Relaxed structures: HfPdSb

In HfPdSb, a fraction x of the Sb atoms was replaced by Bi. Every composition used one cell of 9 atoms with 3 of these sites, and the atoms and the lattice relaxed.

HfPdSb (P-62m), relaxed in N12 (VASP):
{"group": "P-62m", "cell": {"a": 6.91, "c": 4.084}, "sites": [["Hf", "3f", 0, 0.5856, 0], ["Pd", "3g", 0, 0.2562, 0.5], ["Sb", "1a", 0, 0, 0], ["Sb", "2d", "1/3", "2/3", 0.5]]}

Hf3Pd3BiSb2 (P-62m), unstable to distortion according to a learned potential, relaxed in PBEsol (VASP):
{"group": "P-62m", "cell": {"a": 7.013, "c": 4.13}, "sites": [["Bi", "1a", 0, 0, 0], ["Hf", "3f", 0, 0.5823, 0], ["Pd", "3g", 0, 0.269, 0.5], ["Sb", "2d", "1/3", "2/3", 0.5]]}

Hf3Pd3BiSb2 (P-62m), unstable to distortion according to a learned potential, relaxed in N12 (VASP):
{"group": "P-62m", "cell": {"a": 7.004, "c": 4.102}, "sites": [["Bi", "1a", 0, 0, 0], ["Hf", "3f", 0, 0.5814, 0], ["Pd", "3g", 0, 0.2684, 0.5], ["Sb", "2d", "1/3", "2/3", 0.5]]}

Hf3Pd3Bi2Sb (P-6), unstable to distortion according to a learned potential, relaxed in PBEsol (VASP):
{"group": "P-6", "cell": {"a": 7.046, "c": 4.181}, "sites": [["Bi", "1d", "1/3", "2/3", 0.5], ["Bi", "1e", "2/3", "1/3", 0], ["Hf", "3j", 0.0782, 0.7575, 0], ["Pd", "3k", 0.3986, 0.0763, 0.5], ["Sb", "1b", 0, 0, 0.5]]}

Hf3Pd3Bi2Sb (P-6), unstable to distortion according to a learned potential, relaxed in N12 (VASP):
{"group": "P-6", "cell": {"a": 7.059, "c": 4.152}, "sites": [["Bi", "1d", "1/3", "2/3", 0.5], ["Bi", "1e", "2/3", "1/3", 0], ["Hf", "3j", 0.0784, 0.7577, 0], ["Pd", "3k", 0.3982, 0.0768, 0.5], ["Sb", "1b", 0, 0, 0.5]]}

HfPdBi (P-62m), unstable to distortion according to a learned potential, relaxed in N12 (VASP):
{"group": "P-62m", "cell": {"a": 7.108, "c": 4.196}, "sites": [["Bi", "1a", 0, 0, 0], ["Bi", "2d", "1/3", "2/3", 0.5], ["Hf", "3f", 0, 0.5839, 0], ["Pd", "3g", 0, 0.2563, 0.5]]}
